Relaxed surfaces of ZnMgIrSnSbO8 (P212121)

Miller indices refer to the conventional cell with roughly a = 8.6 Å, b = 8.6 Å, c = 8.6 Å. A slab's termination, or an adsorbate's site, needn't be the most stable one. Unless it was free, the lattice is the bulk crystal's, which may come from another functional.

A (110) slab (8 Ir, 8 Mg, 64 O, 8 Sb, 8 Sn and 8 Zn atoms), relaxed in r2SCAN with the first 40 atoms held:
104
Lattice="8.5734 0 0 0 12.2034 0 0 0 26.5185" pbc="T T F"
Mg 6.432 3.246 11.693
O 5.303 4.819 11.675
O 5.22 7.921 11.717
Zn 8.449 0.143 11.807
O 5.415 1.576 11.834
Zn 0.124 6.247 11.805
O 1.259 7.835 11.769
Mg 6.428 9.491 11.834
O 1.029 10.804 11.751
O 0.954 1.825 11.865
O 1.221 4.527 11.917
Ir 3.283 4.737 11.875
O 5.161 11.091 11.892
Sb 3.235 7.809 12.026
Sn 2.998 10.981 11.961
O 3.159 6.296 13.236
O 3.028 3.336 13.348
O 7.64 3.387 13.261
O 3.332 9.34 13.257
O 7.315 0.132 13.395
Sb 5.338 0.388 13.365
Sb 1.052 3.08 13.378
O 3.354 0.081 13.482
O 7.619 6.331 13.486
O 7.445 9.375 13.507
Sb 7.522 7.862 14.717
Sn 7.285 4.691 14.782
O 5.507 11.144 14.826
O 5.241 1.643 14.878
O 1.128 1.893 14.909
Zn 4.163 3.325 14.936
O 0.874 4.581 14.851
Mg 2.141 6.18 14.909
Zn 4.411 9.424 14.938
Ir 7.57 10.935 14.868
O 5.316 4.868 14.992
O 0.933 7.75 15.026
O 5.545 7.836 14.974
Mg 2.145 0.222 15.05
O 1.016 10.853 15.068
Sb 5.126 6.58 7.113
Sb 1.313 8.839 7.054
O 8.042 9.474 7.083
O 7.551 0.123 7.443
O 3.301 6.18 7.386
O 7.673 6.109 7.519
O 7.465 3.239 7.577
O 2.696 10.2 7.668
Sb 7.558 1.602 8.618
O 5.562 5.063 8.629
Sn 7.362 10.61 8.559
Ir 7.624 4.799 8.733
Mg 2.147 11.939 8.722
O 5.2 7.757 8.769
Zn 4.09 9.453 8.797
O 1.012 1.515 8.891
O 5.532 1.672 8.893
Mg 2.134 6.233 8.875
O 1.218 7.988 8.885
O 5.396 10.888 8.929
O 1.032 4.641 8.988
Zn 4.704 3.361 9.138
O 0.7 10.792 9.176
O 7.711 3.152 10.13
O 7.312 0.32 10.195
Sn 1.284 3.043 10.187
Ir 5.303 0.2 10.296
O 7.498 5.958 10.315
O 7.531 9.368 10.259
O 3.291 12.16 10.328
O 3.259 3.335 10.366
Sn 5.513 6.422 10.362
Ir 0.961 9.312 10.391
O 3.391 6.305 10.554
O 3.035 9.282 10.604
O 7.644 9.393 16.12
O 7.32 6.387 16.157
O 7.568 0.207 16.32
O 7.598 3.493 16.385
Ir 5.278 6.426 16.428
Sn 5.601 0.318 16.542
Ir 1.039 3.274 16.455
O 3.261 6.26 16.54
Sn 1.19 9.299 16.49
O 3.222 9.424 16.495
O 3.099 3.157 16.639
O 3.432 0.23 16.681
Zn 0.439 0.164 17.52
Zn 0.223 6.449 17.616
Mg 6.237 3.488 17.696
O 5.427 10.889 17.725
O 5.397 7.733 17.787
Mg 6.576 9.227 17.765
O 1.262 1.844 17.904
O 5.274 1.841 17.857
O 1.082 4.808 17.887
O 5.138 5.041 17.869
O 1.354 10.792 17.943
Ir 3.367 10.893 17.884
Sn 3.13 4.834 17.978
O 0.314 8.218 17.999
Sb 3.258 1.763 18.283
O 3.334 0.147 19.29
O 3.319 3.364 19.356

A (110) slab (8 Ir, 8 Mg, 64 O, 8 Sb, 8 Sn and 8 Zn atoms), relaxed in r2SCAN with the first 40 atoms held:
104
Lattice="8.5734 0 0 0 12.2034 0 0 0 26.5185" pbc="T T F"
Mg 6.432 3.246 11.693
O 5.303 4.819 11.675
O 5.22 7.921 11.717
Zn 8.449 0.143 11.807
O 5.415 1.576 11.834
Zn 0.124 6.247 11.805
O 1.259 7.835 11.769
Mg 6.428 9.491 11.834
O 1.029 10.804 11.751
O 0.954 1.825 11.865
O 1.221 4.527 11.917
Ir 3.283 4.737 11.875
O 5.161 11.091 11.892
Sb 3.235 7.809 12.026
Sn 2.998 10.981 11.961
O 3.159 6.296 13.236
O 3.028 3.336 13.348
O 7.64 3.387 13.261
O 3.332 9.34 13.257
O 7.315 0.132 13.395
Sb 5.338 0.388 13.365
Sb 1.052 3.08 13.378
O 3.354 0.081 13.482
O 7.619 6.331 13.486
O 7.445 9.375 13.507
Sb 7.522 7.862 14.717
Sn 7.285 4.691 14.782
O 5.507 11.144 14.826
O 5.241 1.643 14.878
O 1.128 1.893 14.909
Zn 4.163 3.325 14.936
O 0.874 4.581 14.851
Mg 2.141 6.18 14.909
Zn 4.411 9.424 14.938
Ir 7.57 10.935 14.868
O 5.316 4.868 14.992
O 0.933 7.75 15.026
O 5.545 7.836 14.974
Mg 2.145 0.222 15.05
O 1.016 10.853 15.068
Sb 5.135 6.58 7.113
Sb 1.32 8.846 7.055
O 8.046 9.476 7.087
O 7.547 0.126 7.438
O 3.307 6.182 7.389
O 7.641 6.108 7.518
O 7.471 3.237 7.568
O 2.703 10.204 7.669
Sb 7.556 1.606 8.612
O 5.555 5.058 8.637
Sn 7.366 10.617 8.558
Ir 7.616 4.796 8.738
Mg 2.149 11.942 8.722
O 5.205 7.759 8.77
Zn 4.094 9.45 8.796
O 1.011 1.515 8.889
O 5.529 1.672 8.894
Mg 2.134 6.23 8.874
O 1.229 7.991 8.886
O 5.4 10.887 8.937
O 1.026 4.643 8.989
Zn 4.699 3.359 9.139
O 0.702 10.8 9.175
O 7.709 3.151 10.13
O 7.311 0.318 10.191
Sn 1.28 3.043 10.184
Ir 5.302 0.202 10.297
O 7.497 5.973 10.317
O 7.537 9.374 10.26
O 3.291 12.164 10.331
O 3.255 3.336 10.37
Sn 5.514 6.423 10.361
Ir 0.961 9.313 10.389
O 3.391 6.305 10.555
O 3.034 9.284 10.604
O 7.646 9.389 16.136
O 7.32 6.387 16.16
O 7.562 0.207 16.318
O 7.596 3.491 16.385
Ir 5.277 6.425 16.433
Sn 5.596 0.341 16.538
Ir 1.038 3.274 16.456
O 3.267 6.255 16.534
Sn 1.202 9.298 16.487
O 3.229 9.446 16.488
O 3.097 3.163 16.642
O 3.428 0.246 16.683
Zn 0.432 0.174 17.521
Zn 0.237 6.442 17.594
Mg 6.24 3.502 17.704
Mg 6.49 9.278 17.727
O 5.41 10.932 17.737
O 5.404 7.733 17.791
O 1.257 1.85 17.908
O 5.271 1.857 17.859
O 1.083 4.796 17.888
O 5.135 5.048 17.882
O 1.345 10.802 17.938
Ir 3.353 10.913 17.887
Sn 3.129 4.84 17.985
O 0.441 8.19 17.998
Sb 3.254 1.774 18.287
O 3.321 0.159 19.295
O 3.315 3.371 19.364

A (100) slab (8 Ir, 8 Mg, 64 O, 8 Sb, 8 Sn and 8 Zn atoms), relaxed in r2SCAN:
104
Lattice="8.5632 0 0 0 8.5734 0 0 0 31.9107" pbc="T T F"
O 7.777 3.571 7.708
Sb 5.2 7.45 7.726
Mg 7.175 1.771 7.759
O 0.424 1.248 8.183
O 3.107 3.222 8.163
O 5.591 0.927 8.338
O 5.426 5.437 8.333
Sn 1.219 3.074 8.453
Ir 7.401 5.285 8.511
O 7.167 7.25 8.539
O 0.864 5.199 8.643
O 3.44 7.393 8.654
Zn 4.187 4.292 9.292
Zn 0.009 8.368 9.392
Sn 5.312 1.203 10.311
O 1.171 3.353 10.507
O 7.599 5.508 10.457
O 1.2 7.346 10.509
Ir 3.212 7.578 10.541
O 3.301 0.982 10.607
O 7.412 0.99 10.625
O 5.256 3.193 10.625
Sb 1.007 5.353 10.623
O 5.173 7.752 10.584
O 3.047 5.508 10.678
Mg 6.277 6.478 11.533
Mg 2.212 2.172 11.685
Sb 7.598 1.073 12.559
O 5.548 1.245 12.611
O 1.142 5.252 12.593
O 5.201 5.293 12.643
O 3.232 7.533 12.6
O 7.4 3.052 12.736
Ir 5.374 3.281 12.679
O 7.346 7.659 12.724
O 0.965 1.16 12.818
O 3.323 3.401 12.887
Sn 3.217 5.558 12.861
Zn 4.287 0.128 13.72
Zn 8.558 4.185 13.821
O 7.619 0.894 14.683
O 5.26 3.164 14.743
Sn 7.5 7.308 14.708
O 3.133 1.257 14.832
Ir 1.1 1.018 14.867
O 3.043 5.218 14.859
O 1.277 3.076 14.982
Sb 3.334 3.233 14.99
O 7.534 5.337 14.984
O 0.917 7.579 14.96
O 5.419 7.618 14.967
Mg 6.531 2.152 15.852
Mg 2.033 6.438 16.059
O 1.029 1.05 16.927
O 3.144 3.332 16.943
O 7.286 7.362 16.928
Sb 5.229 7.52 16.921
O 7.647 3.292 16.951
Ir 7.463 5.305 17.043
O 5.52 0.931 17.052
O 5.43 5.544 17.078
Sn 1.064 3.021 17.203
O 0.945 5.18 17.228
O 3.303 7.451 17.168
Zn 0.005 8.471 18.09
Zn 4.277 4.414 18.19
Sn 5.346 1.271 19.05
O 5.24 7.688 19.024
O 7.598 5.446 19.093
O 1.217 3.372 19.187
O 1.164 7.339 19.174
Ir 3.189 7.568 19.232
O 3.362 1.006 19.268
O 7.422 0.966 19.318
O 5.331 3.246 19.311
O 3.015 5.532 19.3
Sb 0.965 5.359 19.351
Mg 6.351 6.459 20.226
Mg 2.286 2.191 20.378
O 5.516 1.221 21.233
Sb 7.556 1.066 21.287
O 3.39 3.465 21.327
O 1.151 5.277 21.286
O 5.262 5.268 21.304
O 3.307 7.48 21.286
O 7.363 3.059 21.401
Ir 5.351 3.292 21.37
O 7.392 7.64 21.404
O 0.965 1.221 21.454
Sn 3.251 5.489 21.599
Zn 8.554 4.081 22.519
Zn 4.376 0.005 22.618
O 7.699 0.912 23.268
O 5.123 3.107 23.256
Ir 1.162 0.998 23.4
O 1.396 2.964 23.372
Sn 7.344 7.36 23.458
O 3.137 1.15 23.578
O 2.972 5.213 23.573
O 8.139 5.535 23.728
O 5.457 7.509 23.748
Sb 3.363 3.163 24.184
Mg 1.388 6.058 24.152
O 0.786 7.858 24.203

A (110) slab (8 Ir, 8 Mg, 64 O, 8 Sb, 8 Sn and 8 Zn atoms), relaxed in r2SCAN:
104
Lattice="8.5734 0 0 0 12.2034 0 0 0 26.6413" pbc="T T F"
Sn 5.567 0.013 6.902
O 7.545 3.195 7.225
O 3.275 0.098 7.444
O 2.79 3.189 7.59
Ir 0.713 3.236 7.676
O 4.79 10.258 7.828
O 7.155 11.311 7.825
O 5.185 1.665 8.417
O 1.235 4.966 8.402
O 1.146 1.592 8.584
Mg 6.507 9.539 8.564
Sb 3.249 1.585 8.747
Mg 6.303 3.252 8.742
O 1.027 7.925 8.743
Zn 0.005 12.168 8.69
O 5.176 4.92 8.816
O 5.7 7.783 8.801
Ir 3.342 10.829 8.778
Sn 3.179 4.675 8.97
O 1.358 10.797 9.016
Zn 0.125 6.385 9.099
O 3.063 0.15 10.082
Sb 5.409 6.497 10.107
Sb 1.126 9.192 10.148
O 3.336 3.037 10.181
O 3.132 9.426 10.224
O 7.708 9.491 10.164
O 7.348 6.082 10.323
O 3.37 6.171 10.289
O 7.409 3.182 10.422
O 7.629 0.174 10.477
Sb 7.538 1.689 11.669
O 5.51 4.966 11.679
O 5.257 7.627 11.747
O 1.194 8 11.743
Sn 7.375 10.723 11.722
Mg 2.137 0.048 11.799
Zn 4.422 3.24 11.847
Ir 7.561 4.728 11.777
Zn 4.25 9.333 11.807
O 0.938 10.625 11.805
O 5.569 1.674 11.943
Mg 2.159 6.291 11.901
O 5.39 10.901 11.904
O 0.942 1.622 11.966
O 1.016 4.691 11.977
O 7.693 3.185 13.14
O 7.388 0.247 13.151
Ir 5.334 0.19 13.324
Sn 1.275 3.141 13.28
O 7.544 6.143 13.257
Ir 1.047 9.288 13.317
O 7.613 9.48 13.293
O 3.327 12.201 13.348
O 3.257 3.334 13.385
Sn 5.561 6.336 13.361
O 3.406 6.292 13.501
O 3.101 9.231 13.491
Mg 6.446 3.187 14.741
O 5.303 4.786 14.664
O 1.282 7.803 14.698
O 5.228 7.856 14.675
O 1.103 10.78 14.737
Zn 8.537 0.145 14.834
Zn 0.135 6.237 14.795
Mg 6.424 9.429 14.842
O 5.225 11.056 14.836
O 5.481 1.478 14.898
O 0.97 1.85 14.895
Ir 3.274 4.75 14.864
Sn 3.088 10.958 14.919
O 1.223 4.512 14.962
Sb 3.251 7.788 14.972
O 3.122 6.296 16.219
O 3.342 9.303 16.164
O 3.061 3.395 16.318
O 7.419 0.051 16.417
O 7.657 3.307 16.353
Sb 5.413 0.285 16.493
Sb 1.122 2.981 16.534
O 7.622 6.44 16.46
O 3.421 12.189 16.478
O 7.35 9.327 16.559
Zn 4.411 3.092 17.542
O 5.644 10.884 17.625
Sn 7.466 4.802 17.671
O 1.414 1.695 17.841
O 0.889 4.558 17.825
O 5.314 1.552 17.899
Mg 2.016 6.226 17.9
Sb 7.535 7.892 17.894
Ir 7.628 10.851 17.863
Zn 4.292 9.512 17.952
O 5.433 7.885 18.057
Mg 2.22 12.141 18.077
O 5.522 4.511 18.239
O 0.898 7.812 18.224
O 2.868 10.369 18.816
O 0.503 11.423 18.813
Ir 5 6.241 18.965
O 7.077 6.288 19.051
O 7.562 9.38 19.197
O 3.259 6.282 19.417
Sn 1.28 9.465 19.739

A (010) slab (8 Ir, 8 Mg, 64 O, 8 Sb, 8 Sn and 8 Zn atoms), relaxed in r2SCAN:
104
Lattice="8.5734 0 0 0 8.6944 0 0 0 31.4429" pbc="T T F"
Sb 7.484 7.287 7.592
O 2.851 1.148 7.753
Zn 4.569 0.459 8.005
O 7.72 0.854 8.087
O 5.044 2.464 8.051
Ir 3.291 3.106 8.349
O 3.209 4.929 8.316
O 7.515 5.49 8.343
O 0.978 7.511 8.313
O 5.518 7.609 8.28
Sn 1.055 0.78 8.513
O 1.277 2.96 8.552
Mg 6.623 2.08 9.159
Mg 2.194 6.306 9.298
O 7.352 7.51 10.191
O 3.053 3.257 10.31
O 7.643 3.311 10.281
Sn 7.355 5.392 10.313
Ir 5.32 7.604 10.315
O 5.453 0.986 10.424
O 5.345 5.571 10.445
O 0.973 1.151 10.522
Sb 1.017 3.143 10.537
O 0.942 5.225 10.521
O 3.267 7.515 10.464
Zn 4.196 4.433 11.435
Zn 8.372 8.532 11.496
O 7.592 5.513 12.344
Sb 5.348 1.212 12.365
O 5.177 7.803 12.367
O 1.191 3.39 12.451
O 1.047 7.477 12.527
Sn 3.011 7.761 12.458
O 3.367 1.062 12.647
O 7.314 1.067 12.598
O 5.223 3.162 12.577
Ir 1.022 5.43 12.566
O 3.077 5.552 12.725
Mg 6.438 6.605 13.45
Mg 2.168 2.246 13.702
O 5.503 1.208 14.433
O 5.227 5.42 14.484
Ir 7.562 1.086 14.62
Sn 5.567 3.422 14.647
O 1.263 5.408 14.597
O 3.349 7.52 14.561
O 7.537 3.147 14.693
O 7.442 7.715 14.732
O 1.006 1.17 14.816
O 3.41 3.461 14.775
Sb 3.242 5.573 14.786
Zn 4.414 0.055 15.716
Zn 0.127 4.292 15.727
O 5.293 3.178 16.627
O 7.697 0.887 16.668
O 3.155 5.327 16.711
Sb 7.529 7.469 16.657
Sn 1.28 0.925 16.796
O 3.251 1.2 16.75
Ir 3.275 3.261 16.823
O 5.55 7.634 16.846
O 7.636 5.522 16.882
O 1.216 3.139 17.01
O 0.94 7.622 16.958
Mg 6.454 2.101 17.741
Mg 2.151 6.437 17.992
O 7.363 7.489 18.718
O 3.028 3.28 18.845
O 7.654 3.285 18.796
O 0.936 1.185 18.866
O 5.334 5.565 18.916
Ir 5.309 7.612 18.877
O 5.478 0.957 18.992
Sn 7.297 5.281 18.985
Sb 1.061 3.135 19.078
O 0.89 5.239 19.075
O 3.305 7.529 19.099
Zn 4.085 4.51 19.947
Zn 8.483 8.609 20.008
Sb 5.303 1.204 20.906
O 5.26 3.196 20.921
O 5.229 7.816 20.922
O 1.166 3.362 21.019
O 7.553 5.527 20.979
O 1.058 7.471 20.997
O 7.34 1.09 21.133
Ir 1.034 5.437 21.128
Sn 3.069 7.65 21.13
O 3.356 1.036 21.162
O 3.065 5.532 21.252
Mg 6.48 6.736 22.145
Mg 2.336 2.268 22.284
O 5.564 1.387 22.891
Sn 5.342 3.568 22.93
Ir 7.578 1.242 23.094
O 5.265 5.531 23.129
O 3.229 7.552 23.1
O 7.495 8.113 23.127
O 1.231 5.432 23.163
O 0.757 1.884 23.392
O 3.433 3.493 23.356
Zn 0.283 3.888 23.438
O 7.137 3.2 23.69
Sb 3.197 5.754 23.851

A (210) slab (12 Ir, 12 Mg, 96 O, 12 Sb, 12 Sn and 12 Zn atoms), relaxed in r2SCAN with the first 54 atoms held:
156
Lattice="8.5734 0 0 0 19.207 0 0 0 26.6886" pbc="T T F"
Zn 8.449 15.479 11.356
Zn 4.163 5.931 11.457
Sn 7.285 7.275 11.745
O 7.544 2.475 11.805
O 0.874 7.149 11.775
O 3.332 12.168 11.776
O 5.415 16.829 11.836
O 0.954 17.056 11.945
Sn 5.575 2.622 12.037
O 5.316 7.376 12
O 7.445 12.122 12.023
O 3.412 2.523 12.121
Mg 6.432 18.458 12.233
Mg 2.141 8.647 12.338
O 5.303 0.748 12.716
Sb 7.522 10.303 12.69
O 1.221 0.395 12.852
Ir 3.283 0.606 12.879
Ir 1.004 5.406 12.875
O 7.557 5.621 12.857
O 0.933 10.099 12.948
O 5.545 10.197 12.926
O 3.354 14.889 12.924
O 7.315 14.964 12.858
Sb 5.338 15.217 12.911
O 3.066 5.303 13.062
Zn 0.124 2.061 13.292
Zn 4.411 11.714 13.397
O 7.353 8.472 13.627
O 5.22 3.676 13.741
O 1.259 3.578 13.763
O 3.271 8.154 13.831
Ir 5.29 8.369 13.813
Ir 7.57 13.169 13.81
O 5.507 13.38 13.837
Sb 1.052 17.765 13.778
O 3.028 18.018 13.831
O 7.64 18.093 13.764
Sb 3.235 3.472 13.998
O 1.016 13.027 13.973
Mg 6.428 5.128 14.351
Mg 2.145 14.524 14.456
O 7.699 11.252 14.567
O 3.159 1.653 14.665
O 1.029 6.399 14.689
Sn 1.289 11.153 14.651
O 5.241 15.926 14.744
O 7.619 1.607 14.913
Sn 2.998 6.5 14.944
O 5.161 6.626 14.913
O 3.258 11.3 14.883
O 1.128 16.153 14.852
Zn 8.449 7.844 15.232
Zn 4.163 17.503 15.333
O 7.595 16.823 7.136
Sn 5.526 10.288 7.73
O 4.752 8.071 7.91
O 0.751 14.63 7.888
Sn 7.326 14.934 7.91
O 5.944 5.294 8.016
Zn 7.843 4.792 8.092
O 0.963 5.428 8.136
O 7.495 0.58 8.196
O 5.365 15.042 8.207
O 7.137 9.12 8.269
O 3.268 10.144 8.273
Mg 6.436 7.277 8.443
Sb 7.563 17.937 8.684
O 7.202 3.239 8.94
O 3.466 3.382 8.88
O 7.48 13.077 8.856
Mg 1.829 15.934 8.853
Ir 3.313 8.319 9.024
O 5.555 17.821 9.046
Sb 5.28 3.767 9.061
Ir 0.885 13.002 9.076
O 0.987 17.704 9.065
O 1.335 8.17 9.239
O 2.915 12.955 9.272
Zn 0.017 9.63 9.354
O 5.183 11.229 9.725
Zn 4.641 0.057 9.839
Sb 1.137 6.292 9.831
O 1.134 11.181 9.799
O 7.393 16.118 9.766
Ir 7.551 1.554 9.93
O 3.138 6.472 9.908
O 7.657 6.564 9.872
Ir 5.35 16.01 9.919
O 5.513 1.777 9.999
Sb 3.228 11.126 10.011
O 3.368 15.835 9.997
O 0.998 1.465 10.079
Mg 2.188 3.02 10.363
Mg 6.361 12.628 10.397
O 1.156 14.428 10.427
O 7.709 18.869 10.703
O 3.064 9.314 10.772
Sn 1.255 18.79 10.764
O 5.289 4.385 10.912
O 1.211 4.661 10.975
Sn 3.109 14.1 11.026
O 5.236 14.258 11.029
O 3.229 18.934 11.021
O 7.578 9.23 11.083
O 3.291 4.545 15.605
O 5.498 9.114 15.714
O 7.515 14.048 15.668
O 0.949 18.724 15.66
Sn 7.396 18.882 15.663
O 1.003 9.39 15.777
O 7.35 4.461 15.917
Sn 5.542 14.192 15.925
O 3.422 14.112 15.986
Mg 2.075 1.147 16.291
Mg 6.475 10.755 16.326
O 5.442 18.554 16.262
O 5.285 12.31 16.61
Sb 7.515 2.649 16.678
O 1.226 11.998 16.69
O 7.655 17.147 16.692
O 3.37 7.211 16.816
O 7.425 7.303 16.78
Ir 3.264 12.221 16.758
Zn 0.354 13.718 16.85
Ir 1.063 16.972 16.769
O 5.421 2.594 16.889
Sb 5.424 7.483 16.858
O 3.107 16.864 16.923
O 0.896 2.546 16.964
Zn 4.304 4.145 17.334
O 7.201 0.82 17.416
O 5.621 5.605 17.45
Ir 5.172 0.773 17.613
Sb 0.994 10.008 17.628
O 1.268 15.161 17.642
O 5.274 15.278 17.623
Ir 7.6 5.456 17.664
O 2.915 10.535 17.749
O 3.193 0.698 17.833
O 7.753 10.392 17.808
Mg 6.116 17.048 17.835
Sb 3.277 15.045 18.005
Mg 2.149 6.498 18.246
O 7.554 3.631 18.416
O 2.85 4.655 18.419
O 3.208 13.195 18.492
O 1.078 17.94 18.481
O 5.25 8.347 18.552
Zn 3.556 8.982 18.596
O 1.657 8.481 18.672
O 0.465 5.704 18.779
Sn 3.039 18.048 18.779
O 5.038 18.352 18.801
Sn 1.239 3.487 18.959
O 3.309 16.159 19.552

A (120) slab (12 Ir, 12 Mg, 96 O, 12 Sb, 12 Sn and 12 Zn atoms), relaxed in r2SCAN:
156
Lattice="8.5734 0 0 0 19.383 0 0 0 26.8658" pbc="T T F"
O 1.1 2.823 7.257
O 7.613 17.101 7.427
O 7.721 4.833 8.058
O 5.635 19.223 8.057
Ir 0.857 4.356 8.25
O 1.348 9.446 8.307
O 7.547 14.043 8.289
Ir 7.636 18.916 8.267
Mg 1.646 1.334 8.362
O 1.099 18.854 8.416
O 2.929 4.505 8.513
O 1.197 6.386 8.83
O 7.799 11.253 8.908
Sb 7.563 15.842 8.869
O 5.032 6.562 9.039
Zn 0.265 8.064 8.971
Zn 4.772 17.75 8.968
O 7.607 1.438 9.076
O 2.759 12.1 9.072
Sb 1.112 11.066 9.249
O 5.541 16.034 9.17
Sn 5.606 1.502 9.269
O 3.476 1.565 9.28
O 1.04 15.81 9.272
Mg 6.353 5.179 9.441
Sn 3.089 6.423 9.414
Mg 2.154 14.138 9.647
Sb 5.326 8.658 9.671
O 1.322 3.104 9.762
O 5.267 3.463 9.754
O 7.779 17.865 9.906
Sn 7.232 12.89 9.953
Sn 1.382 17.653 10.012
O 7.33 8.182 10.072
O 5.275 13.242 10.11
Sb 3.303 3.468 10.196
O 3.324 18.045 10.166
O 3.259 8.2 10.25
O 0.714 12.975 10.282
Zn 4.077 11.777 10.539
Zn 0.037 1.91 10.698
O 7.327 15.135 10.806
O 5.333 0.443 10.927
Ir 5.288 15.104 10.979
Ir 3.289 0.507 11.08
O 3.294 5.225 11.076
O 7.418 5.455 11.092
O 5.117 10.221 11.069
O 1.179 10.43 11.085
O 3.254 14.889 11.08
O 1.236 0.37 11.177
Mg 6.523 18.381 11.453
O 5.48 7.634 11.722
Mg 2.118 8.821 11.702
O 3.132 2.423 11.823
Ir 7.522 7.373 11.908
O 7.472 12.297 11.915
O 5.422 16.891 12.024
O 0.959 17.163 12.001
O 7.528 2.573 12.105
Ir 0.913 12.184 12.116
O 0.965 7.343 12.212
O 2.983 12.215 12.283
Zn 8.425 15.517 12.409
Zn 4.428 6.099 12.524
Sb 7.465 4.447 12.756
O 7.487 9.145 12.918
Sn 5.494 9.438 12.93
O 5.151 14.356 12.918
O 3.028 19.059 12.911
O 7.655 19.111 12.853
O 0.864 4.427 13.047
O 5.494 4.506 12.958
O 0.987 14.074 12.954
Sn 2.972 14.271 12.974
Sb 1.055 18.859 13.019
O 3.328 9.413 13.188
Mg 6.383 12.788 13.412
Mg 2.096 2.929 13.454
O 7.615 6.304 13.678
O 5.151 11.29 13.819
Sb 5.342 16.241 13.847
O 0.864 1.361 13.948
Sn 7.259 1.445 13.891
O 5.273 1.643 13.912
Sn 1.207 6.279 13.936
O 3.2 6.571 13.948
O 1.207 11.21 13.908
O 3.369 15.989 14.013
O 7.315 16.041 13.955
Sb 3.178 11.269 14.109
Zn 0.141 9.618 14.342
Zn 4.139 0.2 14.456
O 7.269 3.501 14.583
Ir 5.2 3.533 14.75
O 5.251 8.373 14.654
O 3.242 13.144 14.76
O 1.135 18.208 14.842
O 5.246 17.937 14.865
O 3.185 3.42 14.951
Ir 3.235 8.344 14.958
O 7.418 13.294 15.043
O 1.193 8.082 15.144
Mg 6.405 6.895 15.164
Mg 2.237 16.718 15.413
O 5.522 15.347 15.689
O 7.54 0.828 15.786
O 5.465 5.287 15.78
O 0.83 5.496 15.797
O 3.131 10.262 15.774
O 7.58 10.491 15.79
Ir 7.576 15.21 15.785
Ir 1.001 0.613 15.887
O 1.046 15.274 15.939
O 3.04 0.582 16.06
Zn 4.323 13.807 16.168
Zn 8.364 3.94 16.327
O 5.001 2.742 16.584
O 7.546 7.517 16.616
Sb 7.589 12.248 16.67
O 7.61 17.055 16.7
O 0.988 2.475 16.756
O 3.043 7.534 16.794
Sn 2.945 2.827 16.913
Sn 5.668 17.446 16.854
O 3.493 17.234 16.96
O 0.981 12.254 17.112
O 5.609 12.613 17.104
Mg 6.441 1.579 17.219
Sb 1.039 7.059 17.195
Mg 2.066 10.537 17.425
Sn 7.376 9.294 17.451
Sb 5.399 4.651 17.617
Sn 1.319 14.215 17.597
O 7.762 14.151 17.585
O 5.326 19.29 17.594
O 1.255 19.066 17.696
O 7.046 3.617 17.794
O 0.745 9.154 17.827
O 3.32 14.279 17.79
Zn 4.552 7.653 17.894
Zn 0.485 17.35 17.897
O 3.512 4.464 17.958
O 5.484 9.331 18.036
Sb 3.277 19.258 17.997
O 7.216 11.211 18.353
O 5.386 16.245 18.45
Mg 5.933 14.383 18.503
O 3.26 1.673 18.577
O 5.635 6.271 18.559
Ir 5.144 11.361 18.616
Ir 3.349 16.184 18.599
O 3.434 10.883 18.808
O 1.348 15.877 18.809
O 3.326 17.998 19.439
O 5.387 12.894 19.609

A (011) slab (8 Ir, 8 Mg, 64 O, 8 Sb, 8 Sn and 8 Zn atoms), relaxed in r2SCAN:
104
Lattice="8.6944 0 0 0 12.1175 0 0 0 26.3955" pbc="T T F"
Sb 5.506 11.867 6.925
O 3.321 12.019 7.376
O 7.771 2.525 7.537
O 2.501 2.756 7.596
O 4.916 10.029 7.739
O 7.148 11.152 7.817
O 5.175 1.348 8.298
Sb 3.279 4.639 8.482
Sn 0.604 2.866 8.614
O 1.079 7.872 8.604
Mg 6.581 9.35 8.572
Ir 3.283 1.364 8.72
O 1.211 10.377 8.706
Sn 3.201 10.449 8.658
Zn 8.648 11.882 8.683
Mg 6.345 2.851 8.77
O 5.434 4.601 8.881
O 1.203 4.722 9.002
Zn 0.223 6.348 8.993
O 5.746 7.594 8.998
O 1.291 1.11 9.227
O 3.388 3.094 9.895
O 3.452 11.979 10.019
O 3.545 5.874 10.126
Ir 5.512 6.128 10.06
O 7.523 5.98 10.164
Ir 1.076 8.993 10.15
O 3.073 9.083 10.174
O 7.713 9.213 10.224
O 7.789 3.031 10.308
O 7.645 12.039 10.476
Mg 2.081 12.041 11.445
Zn 4.405 3.102 11.516
Sn 7.865 4.656 11.59
Ir 7.679 1.509 11.695
O 5.612 1.58 11.684
O 5.672 4.765 11.67
Mg 2.358 6.103 11.678
O 5.358 7.365 11.694
O 1.154 7.648 11.72
Zn 4.297 9.024 11.672
O 0.898 10.365 11.745
Sb 7.493 10.489 11.679
O 5.537 10.559 11.836
O 1.03 1.513 11.902
O 1.152 4.537 11.976
O 7.877 3.094 13.029
O 7.466 12.088 13.034
Sn 5.274 0.181 13.074
O 3.28 11.897 13.119
Sb 1.274 2.933 13.177
O 3.227 3.117 13.167
O 7.574 5.946 13.229
Sb 5.621 6.13 13.219
Sn 0.927 8.882 13.322
O 7.627 9.283 13.277
O 3.53 5.969 13.367
O 3.119 9.093 13.361
O 5.499 4.526 14.419
O 5.377 7.55 14.494
O 1.189 10.621 14.56
Zn 8.644 0.039 14.724
O 5.501 1.415 14.675
O 1.011 1.698 14.701
Mg 6.705 2.96 14.717
O 1.325 4.298 14.726
O 1.265 7.482 14.712
Ir 3.332 7.554 14.701
Sb 3.146 10.691 14.716
O 5.245 10.815 14.651
Sn 3.517 4.407 14.805
Zn 0.058 5.96 14.88
Mg 6.428 9.14 14.951
O 3.298 9.142 15.919
O 3.442 6.032 16.088
Ir 5.423 0.07 16.245
O 3.175 3.083 16.232
O 3.366 11.967 16.171
O 7.42 12.097 16.222
Ir 1.165 2.935 16.336
O 7.892 3.189 16.27
O 7.799 9.201 16.376
O 7.735 5.968 16.501
O 5.638 7.953 17.168
O 1.399 1.469 17.397
Zn 4.57 2.715 17.402
O 5.55 4.341 17.393
O 1.087 4.462 17.514
Mg 1.998 6.212 17.625
Ir 7.63 7.698 17.675
Zn 4.3 9.299 17.712
Sn 7.548 10.731 17.737
O 5.558 10.803 17.689
O 5.426 1.191 17.792
Sn 4.951 6.197 17.781
Mg 2.234 11.831 17.823
Sb 7.626 4.424 17.913
O 0.828 7.714 18.097
O 2.8 10.029 18.579
O 0.569 11.151 18.656
O 6.849 6.307 18.8
O 3.423 6.538 18.859
O 7.668 9.162 19.02
Sb 1.158 9.313 19.47
